Relaxed point defects in MgZn4O5 (I-4m2)

Each is one defect in a periodic cell, named by the atoms that it adds and removes. Nearby atoms may have rearranged, and its site needn't be the most stable one. Unless it was free, the lattice is the bulk crystal's, which may come from another functional.

One interstitial O atom (Mg9O46Zn36, charge -2), loosely relaxed in r2SCAN:
91
Lattice="9.6873 0 0 0 9.6873 0 4.8437 4.8437 11.315" pbc="T T T"
Mg 3.214 3.241 0.004
Mg 3.219 6.455 0.041
Mg 3.214 9.675 0.001
Mg 6.549 6.456 0.119
Mg 9.577 6.456 0.118
O 3.216 1.613 1.101
O 6.44 1.614 1.074
O 9.684 1.614 1.079
O 6.243 4.677 1.072
O 9.885 4.679 1.072
O 3.217 4.837 1.127
O 3.215 8.077 1.121
O 6.242 8.238 1.066
O 9.879 8.237 1.07
O 8.062 6.46 1.232
Zn 1.592 1.61 2.241
Zn 4.845 1.609 2.233
Zn 8.06 1.616 2.199
Zn 8.063 4.911 2.248
Zn 8.065 8.012 2.248
Zn 1.629 4.831 2.297
Zn 4.807 4.829 2.291
Zn 1.628 8.081 2.289
Zn 4.806 8.082 2.284
O 8.063 3.241 3.343
O 8.065 9.677 3.344
O 1.632 3.19 3.433
O 4.811 3.189 3.427
O 1.629 6.458 3.442
O 4.809 6.458 3.434
O 1.633 9.717 3.431
O 4.812 9.718 3.426
O 8.061 6.461 3.759
Zn 6.461 3.223 4.488
Zn 9.665 3.224 4.488
Zn 6.461 9.68 4.487
Zn 9.667 9.681 4.489
Zn 3.225 3.206 4.567
Zn 3.223 6.457 4.569
Zn 6.391 6.454 4.603
Zn 9.729 6.456 4.608
Zn 3.225 9.708 4.564
O 6.461 11.296 5.642
O 9.66 11.297 5.642
O 3.222 4.833 5.686
O 6.422 4.783 5.686
O 9.708 4.783 5.688
O 3.222 8.082 5.685
O 6.42 8.124 5.688
O 9.709 8.126 5.691
O 3.219 11.3 5.727
Zn 4.835 4.827 6.809
Zn 8.065 4.803 6.762
Zn 11.297 4.828 6.81
Zn 4.834 8.09 6.809
Zn 8.064 8.119 6.761
Zn 11.299 8.088 6.809
Zn 4.866 11.304 6.811
Zn 8.061 11.308 6.796
Zn 11.256 11.304 6.808
O 8.056 6.461 7.827
O 4.83 6.458 7.905
O 11.284 6.457 7.907
O 4.865 9.685 7.926
O 8.066 9.707 7.942
O 11.26 9.684 7.922
O 4.864 12.919 7.927
O 8.064 12.904 7.946
O 11.259 12.919 7.925
Zn 6.479 6.461 8.996
Zn 9.631 6.46 8.996
Zn 12.9 6.453 9.024
Zn 12.904 9.674 9.026
Zn 12.903 12.92 9.027
Zn 6.452 9.718 9.105
Zn 9.679 9.718 9.106
Zn 6.45 12.891 9.107
Zn 9.678 12.893 9.109
O 12.909 11.297 10.006
O 6.48 4.88 10.145
O 9.637 4.88 10.147
O 6.48 8.042 10.146
O 9.636 8.041 10.146
O 12.905 4.858 10.164
O 12.904 8.05 10.165
O 6.428 11.304 10.252
O 9.699 11.304 10.253
Mg 11.261 4.877 11.249
Mg 4.858 4.878 11.253
Mg 4.858 8.039 11.254
Mg 11.26 8.039 11.251

One interstitial O atom (Mg9O46Zn36, charge -1, atomic moments summing to 0.9 μB), relaxed in r2SCAN:
91
Lattice="9.6873 0 0 0 9.6873 0 4.8437 4.8437 11.315" pbc="T T T"
Mg 3.217 6.458 0.03
Mg 6.53 6.457 0.061
Mg 9.594 6.456 0.06
O 3.216 1.614 1.104
O 6.448 1.613 1.093
O 9.681 1.614 1.092
O 6.329 4.708 1.105
O 9.799 4.709 1.105
O 3.216 4.837 1.122
O 3.216 8.08 1.121
O 6.331 8.207 1.108
O 9.797 8.206 1.105
O 8.063 6.457 1.215
Zn 1.597 1.612 2.245
Zn 4.839 1.61 2.239
Zn 8.066 1.611 2.223
Zn 1.624 4.832 2.287
Zn 4.812 4.83 2.281
Zn 8.064 4.892 2.266
Zn 8.067 8.023 2.267
Zn 1.624 8.086 2.284
Zn 4.811 8.084 2.279
O 1.623 3.202 3.417
O 4.815 3.201 3.412
O 8.065 3.25 3.354
O 1.612 6.46 3.419
O 4.82 6.457 3.414
O 1.622 9.71 3.419
O 4.816 9.709 3.414
O 8.066 9.663 3.357
O 8.063 6.462 3.679
Zn 6.452 3.221 4.499
Zn 9.674 3.223 4.504
Zn 3.217 6.462 4.546
Zn 6.452 9.678 4.501
Zn 9.675 9.68 4.509
Zn 3.221 3.213 4.555
Zn 6.401 6.454 4.598
Zn 9.721 6.456 4.606
Zn 3.221 9.704 4.554
O 6.463 11.295 5.641
O 9.661 11.298 5.644
O 3.217 4.842 5.669
O 6.427 4.797 5.676
O 9.693 4.798 5.682
O 3.218 8.078 5.672
O 6.427 8.108 5.682
O 9.695 8.109 5.689
O 3.221 11.302 5.708
Zn 4.83 4.839 6.799
Zn 8.058 4.806 6.775
Zn 11.295 4.84 6.8
Zn 4.829 8.088 6.802
Zn 8.059 8.103 6.779
Zn 11.297 8.088 6.805
Zn 4.863 11.307 6.805
Zn 8.062 11.307 6.798
Zn 11.265 11.308 6.802
O 4.83 6.461 7.91
O 8.062 6.453 7.86
O 11.286 6.461 7.911
O 4.866 9.686 7.92
O 8.067 9.702 7.943
O 11.266 9.688 7.918
O 4.865 12.926 7.918
O 8.064 12.903 7.949
O 11.26 12.926 7.918
Zn 6.47 6.455 9.011
Zn 9.65 6.457 9.017
Zn 12.9 6.453 9.029
Zn 12.909 9.673 9.016
Zn 12.906 12.926 9.011
Zn 6.453 9.706 9.092
Zn 9.682 9.708 9.093
Zn 6.448 12.897 9.097
Zn 9.68 12.899 9.098
O 12.907 11.301 10.012
O 6.466 4.868 10.171
O 9.654 4.868 10.174
O 12.904 4.851 10.172
O 6.467 8.047 10.167
O 9.653 8.05 10.17
O 12.904 8.057 10.172
O 6.427 11.3 10.248
O 9.698 11.302 10.25
Mg 4.845 4.875 11.268
Mg 11.277 4.875 11.269
Mg 4.846 8.04 11.267
Mg 11.275 8.039 11.268
Mg 8.058 8.077 11.313
Mg 8.058 14.527 11.314

One interstitial Mg atom (Mg10O45Zn36, charge +2), loosely relaxed in r2SCAN:
91
Lattice="9.6873 0 0 0 9.6873 0 4.8437 4.8437 11.315" pbc="T T T"
Mg 6.474 3.23 0.01
Mg 9.675 3.23 0.008
O 3.23 1.627 1.071
O 6.473 1.612 1.129
O 9.671 1.611 1.128
O 3.23 4.829 1.07
O 6.473 4.849 1.128
O 9.672 4.848 1.127
O 3.23 8.071 1.071
O 6.425 8.073 1.061
O 9.722 8.072 1.059
Zn 8.074 8.068 1.986
Zn 1.633 1.645 2.198
Zn 4.824 1.65 2.202
Zn 1.634 4.802 2.198
Zn 4.825 4.808 2.2
Zn 1.64 8.072 2.205
Zn 4.82 8.072 2.209
Zn 8.072 1.611 2.264
Zn 8.072 4.842 2.261
O 1.654 6.447 3.324
O 4.803 6.45 3.33
O 1.655 9.692 3.328
O 4.799 9.693 3.331
O 1.607 3.224 3.386
O 4.843 3.229 3.389
O 8.069 3.229 3.405
O 8.073 6.517 3.444
O 8.073 9.625 3.443
Zn 3.223 3.226 4.516
Zn 6.448 3.227 4.517
Zn 9.689 3.224 4.516
Zn 6.254 6.258 4.528
Zn 9.891 6.257 4.523
Zn 3.226 6.445 4.514
Mg 8.069 8.072 4.532
Zn 3.224 9.696 4.52
Zn 6.25 9.883 4.528
Zn 9.889 9.883 4.522
O 3.227 4.844 5.648
O 3.226 8.069 5.624
O 6.512 8.074 5.61
O 9.626 8.071 5.611
O 3.228 11.3 5.649
O 6.453 4.798 5.714
O 9.696 4.797 5.709
O 6.451 11.345 5.71
O 9.696 11.342 5.708
Zn 4.805 4.822 6.838
Zn 8.078 4.82 6.837
Zn 11.338 4.822 6.839
Zn 4.832 8.073 6.776
Zn 11.307 8.072 6.777
Zn 4.807 11.325 6.835
Zn 8.075 11.326 6.83
Zn 11.338 11.322 6.836
Zn 8.068 8.071 7.093
O 4.841 6.473 7.899
O 11.303 6.472 7.901
O 4.839 9.673 7.896
O 11.303 9.672 7.897
O 8.072 6.41 7.983
O 8.071 9.734 7.976
O 4.836 12.916 7.961
O 8.08 12.915 7.96
O 11.317 12.915 7.958
Zn 9.729 6.45 9.086
Zn 6.414 6.452 9.085
Zn 12.916 6.474 9.057
Zn 6.414 9.697 9.078
Zn 9.727 9.697 9.079
Zn 12.914 9.671 9.054
Zn 6.462 12.919 9.081
Zn 9.698 12.918 9.084
Zn 12.919 12.913 9.104
O 6.456 4.85 10.202
O 9.692 4.849 10.204
O 12.916 4.862 10.206
O 6.438 8.076 10.198
O 9.713 8.075 10.197
O 12.917 8.074 10.204
O 6.456 11.297 10.198
O 9.691 11.297 10.2
O 12.917 11.281 10.207
Mg 8.073 4.847 11.291
Mg 4.852 4.87 11.29
Mg 11.294 4.871 11.293
Mg 8.076 8.072 11.264
Mg 4.854 11.275 11.288
Mg 8.073 11.295 11.288
Mg 11.292 11.276 11.29

One interstitial Zn atom (Mg9O45Zn37, charge +2), loosely relaxed in r2SCAN:
91
Lattice="9.6873 0 0 0 9.6873 0 4.8437 4.8437 11.315" pbc="T T T"
Mg 6.463 3.219 0.003
Mg 9.682 3.218 0
O 3.228 1.615 1.077
O 6.467 1.605 1.128
O 9.674 1.605 1.125
O 3.228 4.821 1.077
O 6.466 4.835 1.126
O 9.675 4.834 1.122
O 3.234 8.062 1.084
O 6.43 8.064 1.076
O 9.724 8.064 1.071
Zn 8.08 8.072 2.009
Zn 1.632 1.63 2.207
Zn 4.822 1.63 2.212
Zn 8.072 1.639 2.245
Zn 1.632 4.794 2.207
Zn 4.821 4.796 2.211
Zn 8.072 4.806 2.24
Zn 1.641 8.063 2.215
Zn 4.825 8.063 2.221
O 1.652 6.438 3.333
O 4.807 6.438 3.34
O 1.655 9.681 3.339
O 4.807 9.682 3.346
O 1.608 3.213 3.389
O 4.842 3.214 3.392
O 8.071 3.224 3.416
O 8.075 6.481 3.425
O 8.076 9.65 3.428
Zn 3.223 3.217 4.52
Zn 6.444 3.219 4.523
Zn 9.695 3.216 4.524
Zn 6.271 6.258 4.529
Zn 9.881 6.258 4.528
Zn 3.226 6.435 4.519
Zn 3.227 9.686 4.525
Zn 6.27 9.861 4.536
Zn 9.885 9.863 4.534
Zn 8.074 8.064 4.551
O 3.223 8.059 5.632
O 6.474 8.062 5.643
O 9.667 8.063 5.644
O 3.226 4.834 5.652
O 6.451 4.792 5.715
O 9.695 4.791 5.712
O 3.228 11.29 5.653
O 6.452 11.334 5.712
O 9.696 11.332 5.712
Zn 4.805 4.814 6.838
Zn 8.075 4.805 6.835
Zn 11.335 4.815 6.84
Zn 4.796 8.068 6.816
Zn 11.342 8.069 6.821
Zn 4.809 11.318 6.835
Zn 8.075 11.316 6.83
Zn 11.337 11.316 6.836
Zn 8.07 8.056 7.087
O 4.838 6.458 7.913
O 11.309 6.458 7.916
O 4.835 9.676 7.912
O 11.308 9.677 7.917
O 8.073 6.398 7.979
O 8.07 9.72 7.971
O 4.834 12.907 7.963
O 8.077 12.903 7.962
O 11.314 12.907 7.961
Zn 6.422 6.44 9.086
Zn 9.725 6.44 9.088
Zn 12.919 6.455 9.077
Zn 6.42 9.691 9.082
Zn 9.719 9.692 9.083
Zn 12.918 9.678 9.077
Zn 6.46 12.91 9.084
Zn 9.694 12.91 9.087
Zn 12.916 12.907 9.107
O 6.456 4.84 10.206
O 9.689 4.84 10.208
O 12.916 4.847 10.22
O 6.443 8.066 10.195
O 9.703 8.067 10.195
O 12.916 8.067 10.209
O 6.457 11.29 10.204
O 9.688 11.29 10.206
O 12.916 11.283 10.223
Mg 4.855 4.857 11.298
Mg 11.29 4.856 11.301
Mg 8.073 8.062 11.273
Mg 4.856 11.272 11.298
Mg 8.072 11.289 11.297
Mg 11.289 11.273 11.3
Mg 8.072 14.522 11.297

O in place of one Mg atom (Mg8O46Zn36, charge +2), loosely relaxed in r2SCAN:
90
Lattice="9.6873 0 0 0 9.6873 0 4.8437 4.8437 11.315" pbc="T T T"
Mg 3.225 3.236 0.025
Mg 6.46 3.239 0.024
Mg 9.687 3.225 0.018
Mg 3.225 6.451 0.024
Mg 6.462 6.452 0.024
Mg 9.687 6.453 0.014
Mg 3.153 9.687 0.025
Mg 6.471 9.689 0.042
O 3.194 1.604 1.109
O 6.478 1.608 1.111
O 3.217 4.844 1.133
O 6.469 4.845 1.134
O 9.687 4.839 1.123
O 3.198 8.083 1.107
O 6.484 8.083 1.108
O 9.684 1.787 1.293
O 9.689 7.882 1.292
Zn 4.831 1.605 2.236
Zn 4.837 8.076 2.234
Zn 1.605 1.607 2.296
Zn 8.072 1.609 2.29
Zn 1.597 4.844 2.269
Zn 4.841 4.846 2.261
Zn 8.086 4.848 2.27
Zn 1.607 8.076 2.293
Zn 8.083 8.081 2.288
O 1.616 3.236 3.421
O 4.837 3.215 3.385
O 8.071 3.238 3.419
O 1.63 6.448 3.426
O 4.843 6.473 3.388
O 8.068 6.451 3.421
O 1.613 9.685 3.426
O 4.835 9.685 3.385
O 8.067 9.686 3.423
Zn 3.233 3.223 4.525
Zn 6.446 3.219 4.514
Zn 9.684 3.233 4.539
Zn 3.243 6.464 4.533
Zn 6.449 6.463 4.523
Zn 9.689 6.454 4.532
Zn 3.224 9.686 4.522
Zn 6.446 9.682 4.512
Zn 9.682 9.688 4.546
O 6.472 4.837 5.646
O 3.219 4.84 5.653
O 9.693 4.843 5.678
O 3.215 8.078 5.667
O 6.478 8.074 5.662
O 9.691 8.061 5.679
O 3.211 11.297 5.664
O 6.478 11.293 5.656
O 9.689 11.309 5.681
Zn 4.849 4.842 6.738
Zn 4.85 8.133 6.735
Zn 4.847 11.251 6.727
Zn 8.074 4.849 6.79
Zn 11.309 4.849 6.795
Zn 8.085 8.083 6.803
Zn 11.297 8.082 6.805
Zn 8.08 11.303 6.803
Zn 11.296 11.306 6.807
O 4.847 6.483 7.83
O 4.843 12.889 7.834
O 4.843 9.69 7.939
O 8.073 9.688 7.943
O 11.3 9.689 7.943
O 8.067 6.443 7.956
O 11.312 6.443 7.963
O 8.064 12.934 7.958
O 11.312 12.938 7.967
Zn 6.416 6.611 8.955
Zn 12.967 6.616 8.954
Zn 6.412 12.775 8.959
Zn 12.967 12.773 8.962
Zn 9.688 6.463 9.097
Zn 6.464 9.69 9.071
Zn 9.688 9.685 9.089
Zn 12.913 9.69 9.069
Zn 9.684 12.904 9.098
O 6.114 4.849 10.074
O 13.313 4.85 10.069
O 9.668 4.84 10.248
O 6.453 8.07 10.212
O 9.686 8.068 10.227
O 12.919 8.071 10.213
O 6.454 11.306 10.21
O 9.687 11.298 10.228
O 12.919 11.306 10.211
O 4.846 4.858 10.877

O in place of one Mg atom (Mg8O46Zn36, charge -2), loosely relaxed in r2SCAN:
90
Lattice="9.6873 0 0 0 9.6873 0 4.8437 4.8437 11.315" pbc="T T T"
Mg 3.193 3.213 0.014
Mg 6.431 3.254 0.019
Mg 3.236 6.462 0.007
Mg 6.48 6.493 0.003
Mg 6.58 0.066 0.055
Mg 3.242 9.685 0.056
O 9.681 4.791 1.047
O 3.223 4.839 1.112
O 6.442 4.879 1.113
O 3.282 8.05 1.141
O 6.485 8.094 1.118
O 3.249 1.627 1.152
O 6.4 1.685 1.174
O 9.748 7.808 1.248
O 9.723 1.833 1.361
Zn 8.077 1.613 2.223
Zn 1.564 4.825 2.231
Zn 8.105 4.846 2.219
Zn 1.632 8.058 2.238
Zn 8.156 8.088 2.193
Zn 1.634 1.602 2.292
Zn 4.828 1.647 2.312
Zn 4.832 4.861 2.259
Zn 4.889 8.079 2.263
O 1.662 3.264 3.448
O 4.841 3.272 3.441
O 8.043 3.27 3.413
O 1.66 6.41 3.424
O 8.065 6.439 3.396
O 4.86 6.464 3.417
O 1.671 9.656 3.416
O 4.858 9.689 3.414
O 8.056 9.676 3.373
Zn 9.691 9.679 4.439
Zn 6.472 3.248 4.546
Zn 9.682 3.244 4.481
Zn 3.245 6.437 4.547
Zn 6.488 6.435 4.529
Zn 9.696 6.444 4.486
Zn 3.253 9.672 4.542
Zn 6.488 9.666 4.512
Zn 3.236 3.262 4.58
O 9.685 8.082 5.606
O 6.488 11.285 5.64
O 9.679 11.285 5.587
O 6.466 4.847 5.7
O 9.694 4.844 5.659
O 3.248 4.856 5.733
O 3.244 8.063 5.677
O 6.473 8.063 5.658
O 3.25 11.294 5.672
Zn 11.266 11.293 6.729
Zn 4.87 4.837 6.849
Zn 8.095 4.838 6.826
Zn 11.288 4.859 6.83
Zn 4.871 8.053 6.786
Zn 8.103 8.056 6.779
Zn 11.276 8.086 6.755
Zn 4.89 11.268 6.766
Zn 8.108 11.292 6.774
O 4.852 6.47 7.932
O 8.096 6.475 7.912
O 11.25 6.511 7.896
O 4.854 9.67 7.913
O 8.088 9.675 7.906
O 11.28 9.7 7.893
O 4.911 12.863 7.896
O 8.135 12.879 7.899
O 11.271 12.871 7.872
Zn 12.958 12.747 8.932
Zn 12.916 6.553 9.028
Zn 12.903 9.683 9.02
Zn 6.452 6.39 9.108
Zn 9.675 6.436 9.103
Zn 6.475 9.645 9.058
Zn 9.687 9.697 9.072
Zn 6.499 12.91 9.096
Zn 9.707 12.975 9.105
O 12.495 4.741 9.718
O 6.724 4.806 10.069
O 6.442 8.049 10.192
O 9.659 8.09 10.218
O 12.857 8.133 10.187
O 6.494 11.253 10.178
O 9.703 11.312 10.211
O 12.922 11.269 10.185
O 9.736 4.865 10.284
O 13.345 5.361 10.88
Mg 14.489 7.945 11.288
Mg 4.87 11.278 11.281

O in place of one Mg atom (Mg8O46Zn36, charge -4), relaxed in r2SCAN:
90
Lattice="9.6873 0 0 0 9.6873 0 4.8437 4.8437 11.315" pbc="T T T"
Mg 3.19 3.192 0
Mg 6.479 3.174 0.044
Mg 6.421 6.423 0.003
Mg 0.128 2.954 0.056
Mg 6.472 9.657 0.08
O 9.703 4.856 1.01
O 3.173 8.106 1.041
O 6.457 4.809 1.124
O 3.243 4.871 1.085
O 6.394 8.008 1.147
O 6.463 1.589 1.186
O 3.437 1.679 1.214
O 9.617 7.874 1.189
O 9.502 2.332 1.879
Zn 1.56 1.55 1.988
Zn 8.161 4.713 2.214
Zn 1.571 4.817 2.19
Zn 8.055 7.997 2.232
Zn 1.538 8.057 2.15
Zn 4.743 8.07 2.213
Zn 4.83 4.812 2.252
Zn 4.899 1.634 2.383
Zn 7.921 1.625 2.47
O 1.644 9.673 3.283
O 1.723 3.327 3.433
O 1.623 6.446 3.378
O 4.818 6.448 3.392
O 8.036 6.371 3.404
O 4.816 9.633 3.425
O 7.991 9.591 3.432
O 4.848 3.275 3.497
O 7.882 3.339 3.613
Zn 9.699 3.224 4.353
Zn 9.72 9.635 4.362
Zn 3.198 6.428 4.525
Zn 6.446 6.391 4.53
Zn 9.678 6.381 4.495
Zn 3.162 9.672 4.49
Zn 3.215 3.267 4.593
Zn 6.399 9.602 4.552
Zn 6.361 3.306 4.744
O 9.753 11.243 5.483
O 9.72 8.063 5.565
O 3.171 11.273 5.641
O 9.656 4.811 5.669
O 6.423 8.014 5.677
O 3.218 8.062 5.655
O 6.383 11.233 5.654
O 3.219 4.879 5.751
O 6.405 4.914 5.834
Zn 8.14 11.21 6.567
Zn 8.107 8.067 6.721
Zn 11.235 4.83 6.835
Zn 4.822 8.009 6.827
Zn 11.273 8.04 6.785
Zn 4.761 11.251 6.768
Zn 11.232 11.293 6.784
Zn 4.792 4.884 6.948
Zn 8.063 4.858 6.988
O 8.185 12.72 7.701
O 8.119 9.698 7.818
O 11.292 6.469 7.937
O 8.167 6.582 7.891
O 4.786 9.662 7.891
O 11.293 9.662 7.919
O 4.75 12.844 7.887
O 11.22 12.875 7.923
O 4.833 6.491 8.033
Zn 6.476 9.74 8.927
Zn 6.469 12.774 8.851
Zn 9.667 6.423 9.124
Zn 12.911 9.593 9.104
Zn 9.657 9.681 9.063
Zn 12.847 12.899 9.095
Zn 9.552 13.01 9.102
Zn 12.901 6.384 9.162
Zn 6.406 6.413 9.32
O 7.208 4.666 9.418
O 12.729 4.779 10.13
O 6.519 8.289 10.108
O 6.428 11.309 10.124
O 9.713 8.094 10.231
O 12.85 11.239 10.176
O 9.652 11.306 10.195
O 9.711 4.868 10.308
O 12.948 8.02 10.269
Mg 4.814 11.305 11.238
Mg 7.811 4.974 11.253
O 6.101 6.092 11.304
Mg 8.013 11.321 11.268

O in place of one Mg atom (Mg8O46Zn36, charge +1, atomic moments summing to 0.9 μB), loosely relaxed in r2SCAN:
90
Lattice="9.6873 0 0 0 9.6873 0 4.8437 4.8437 11.315" pbc="T T T"
Mg 3.227 3.234 0.025
Mg 6.463 3.237 0.025
Mg 9.689 3.226 0.018
Mg 3.227 6.451 0.024
Mg 6.464 6.452 0.025
Mg 9.689 6.458 0.016
Mg 3.157 9.685 0.017
Mg 6.492 9.688 0.029
O 3.202 1.6 1.1
O 6.478 1.604 1.101
O 3.22 4.843 1.128
O 6.464 4.844 1.13
O 9.685 4.842 1.115
O 3.204 8.084 1.1
O 6.481 8.085 1.102
O 9.687 1.794 1.296
O 9.689 7.888 1.295
Zn 4.838 1.601 2.235
Zn 4.84 8.077 2.235
Zn 1.617 1.609 2.299
Zn 8.068 1.61 2.296
Zn 1.597 4.844 2.269
Zn 4.842 4.845 2.264
Zn 8.087 4.847 2.272
Zn 1.617 8.079 2.299
Zn 8.074 8.083 2.295
O 1.618 3.239 3.42
O 4.837 3.211 3.38
O 8.061 3.24 3.417
O 1.622 6.446 3.421
O 4.838 6.471 3.385
O 8.06 6.451 3.418
O 1.613 9.687 3.424
O 4.836 9.683 3.382
O 8.065 9.689 3.422
Zn 3.232 3.223 4.526
Zn 6.444 3.223 4.52
Zn 9.681 3.233 4.529
Zn 3.233 6.459 4.53
Zn 6.446 6.46 4.523
Zn 9.683 6.453 4.526
Zn 3.225 9.684 4.522
Zn 6.448 9.683 4.516
Zn 9.681 9.689 4.544
O 3.219 4.84 5.658
O 6.465 4.841 5.655
O 9.687 4.843 5.68
O 3.214 8.076 5.667
O 6.477 8.075 5.663
O 9.688 8.063 5.678
O 3.213 11.295 5.664
O 6.478 11.294 5.66
O 9.688 11.311 5.681
Zn 4.843 4.842 6.745
Zn 4.848 8.129 6.734
Zn 4.847 11.247 6.73
Zn 8.071 4.849 6.787
Zn 11.303 4.849 6.788
Zn 8.084 8.082 6.802
Zn 11.295 8.082 6.8
Zn 8.082 11.304 6.802
Zn 11.296 11.306 6.802
O 4.845 6.486 7.839
O 4.843 12.886 7.84
O 4.849 9.688 7.945
O 8.078 9.691 7.947
O 11.306 9.692 7.945
O 8.068 6.445 7.962
O 11.31 6.445 7.963
O 8.065 12.936 7.963
O 11.311 12.938 7.967
Zn 6.414 6.608 8.96
Zn 12.964 6.612 8.957
Zn 6.411 12.777 8.962
Zn 12.965 12.774 8.962
Zn 9.689 6.463 9.094
Zn 6.468 9.689 9.073
Zn 9.693 9.684 9.087
Zn 12.918 9.689 9.071
Zn 9.685 12.903 9.094
O 6.121 4.849 10.071
O 13.29 4.849 10.07
O 9.677 4.84 10.245
O 6.457 8.072 10.217
O 9.689 8.07 10.229
O 12.92 8.072 10.217
O 6.457 11.307 10.215
O 9.689 11.298 10.229
O 12.92 11.306 10.215
O 4.843 4.852 10.875

O in place of one Mg atom (Mg8O46Zn36, charge -1, atomic moments summing to 0.9 μB), loosely relaxed in r2SCAN:
90
Lattice="9.6873 0 0 0 9.6873 0 4.8437 4.8437 11.315" pbc="T T T"
Mg 6.453 3.228 0.011
Mg 6.452 6.46 0.012
Mg 3.237 9.689 0.025
Mg 6.511 9.687 0.11
O 3.25 1.627 1.125
O 6.437 1.645 1.143
O 3.234 4.844 1.099
O 6.457 4.844 1.107
O 9.689 4.845 1.062
O 6.438 8.042 1.145
O 3.249 8.062 1.124
O 9.688 1.816 1.256
O 9.687 7.878 1.253
Zn 1.61 1.596 2.227
Zn 8.086 1.611 2.243
Zn 1.595 4.841 2.228
Zn 4.841 4.843 2.249
Zn 8.102 4.841 2.231
Zn 1.609 8.089 2.227
Zn 8.087 8.07 2.245
Zn 4.834 1.634 2.281
Zn 4.831 8.056 2.28
O 1.644 3.242 3.397
O 4.846 3.247 3.419
O 8.052 3.253 3.406
O 1.642 6.442 3.397
O 4.845 6.44 3.415
O 8.056 6.43 3.407
O 1.65 9.686 3.397
O 4.841 9.687 3.4
O 8.058 9.685 3.389
Zn 3.227 3.243 4.54
Zn 6.469 3.246 4.539
Zn 9.69 3.231 4.48
Zn 3.226 6.449 4.536
Zn 6.468 6.44 4.534
Zn 9.692 6.449 4.487
Zn 3.234 9.688 4.536
Zn 6.463 9.682 4.51
Zn 9.695 9.687 4.469
O 9.688 4.839 5.64
O 6.47 8.073 5.65
O 9.698 8.078 5.617
O 6.472 11.294 5.647
O 9.698 11.295 5.616
O 3.239 4.847 5.696
O 6.466 4.845 5.69
O 3.238 8.071 5.673
O 3.237 11.305 5.673
Zn 4.862 4.847 6.813
Zn 8.092 4.845 6.815
Zn 11.281 4.846 6.779
Zn 4.872 8.091 6.777
Zn 8.098 8.07 6.769
Zn 11.282 8.08 6.767
Zn 4.873 11.286 6.771
Zn 8.099 11.299 6.768
Zn 11.281 11.294 6.765
O 4.875 6.481 7.908
O 8.123 6.483 7.898
O 11.283 6.467 7.91
O 4.841 9.69 7.93
O 8.089 9.685 7.9
O 11.293 9.687 7.918
O 4.873 12.895 7.904
O 8.124 12.89 7.893
O 11.287 12.908 7.908
Zn 12.934 6.587 8.939
Zn 12.937 12.787 8.944
Zn 6.482 9.694 9.048
Zn 6.487 6.439 9.085
Zn 9.681 6.432 9.101
Zn 9.678 9.69 9.068
Zn 12.907 9.688 9.053
Zn 6.486 12.942 9.078
Zn 9.681 12.951 9.098
O 12.707 4.844 9.951
O 6.704 4.845 10.052
O 6.469 8.09 10.177
O 9.689 8.078 10.21
O 12.901 8.072 10.191
O 6.47 11.296 10.178
O 9.689 11.303 10.207
O 12.902 11.302 10.194
O 9.758 4.847 10.266
O 13.515 4.853 11.172
Mg 4.854 8.05 11.285
Mg 8.062 8.065 11.312
Mg 4.855 11.327 11.286
Mg 8.063 11.311 11.313

O in place of one Mg atom (Mg8O46Zn36, charge -3, atomic moments summing to 0.9 μB), loosely relaxed in r2SCAN:
90
Lattice="9.6873 0 0 0 9.6873 0 4.8437 4.8437 11.315" pbc="T T T"
Mg 2.988 0.106 0.004
Mg 3.242 3.247 0.001
Mg 6.5 3.187 0.025
Mg 6.436 6.437 0
Mg 6.444 9.665 0.067
O 9.702 4.81 1.012
O 6.465 4.819 1.114
O 3.242 4.889 1.097
O 6.396 8.022 1.145
O 3.176 8.111 1.088
O 6.445 1.603 1.17
O 3.369 1.698 1.189
O 9.624 7.838 1.216
O 9.543 2.164 1.712
Zn 1.606 1.577 2.087
Zn 1.572 4.82 2.199
Zn 4.842 4.834 2.245
Zn 8.149 4.769 2.212
Zn 8.053 8.02 2.23
Zn 1.532 8.06 2.184
Zn 4.763 8.07 2.234
Zn 4.875 1.642 2.35
Zn 7.937 1.598 2.424
O 1.633 9.674 3.322
O 1.698 3.279 3.411
O 1.619 6.428 3.389
O 8.031 6.383 3.408
O 4.819 6.451 3.398
O 8 9.604 3.437
O 4.82 9.66 3.415
O 4.857 3.276 3.465
O 7.959 3.303 3.534
Zn 9.713 3.237 4.419
Zn 9.706 9.657 4.413
Zn 3.198 6.427 4.527
Zn 6.44 6.41 4.531
Zn 9.673 6.411 4.49
Zn 3.176 9.667 4.5
Zn 3.224 3.257 4.565
Zn 6.405 9.627 4.557
Zn 6.409 3.288 4.665
O 9.729 11.268 5.537
O 9.703 8.066 5.589
O 3.184 11.278 5.635
O 9.665 4.825 5.66
O 3.217 4.86 5.726
O 6.43 8.028 5.678
O 3.213 8.059 5.654
O 6.415 11.262 5.66
O 6.421 4.886 5.783
Zn 8.099 8.061 6.746
Zn 8.13 11.253 6.654
Zn 11.252 4.83 6.831
Zn 4.818 8.02 6.812
Zn 11.273 8.042 6.785
Zn 4.778 11.258 6.76
Zn 11.257 11.287 6.784
Zn 4.806 4.865 6.902
Zn 8.076 4.867 6.904
O 8.117 9.695 7.848
O 8.144 12.8 7.784
O 8.128 6.54 7.907
O 11.272 6.465 7.928
O 4.814 9.665 7.895
O 11.298 9.663 7.915
O 4.756 12.85 7.882
O 11.228 12.874 7.914
O 4.834 6.479 7.995
Zn 6.436 12.784 8.894
Zn 6.482 9.72 8.962
Zn 9.668 6.423 9.122
Zn 12.903 6.371 9.13
Zn 12.916 9.609 9.083
Zn 9.678 9.689 9.065
Zn 12.863 12.898 9.093
Zn 9.609 12.992 9.106
Zn 6.427 6.451 9.231
O 7.019 4.701 9.597
O 12.685 4.782 10.107
O 6.538 8.218 10.128
O 6.444 11.29 10.145
O 12.952 8.018 10.226
O 9.728 8.094 10.222
O 12.867 11.24 10.174
O 9.661 11.308 10.202
O 9.658 4.861 10.305
O 5.944 5.941 11.31
Mg 4.948 7.83 11.311
Mg 4.821 11.286 11.253
Mg 8.029 11.346 11.289
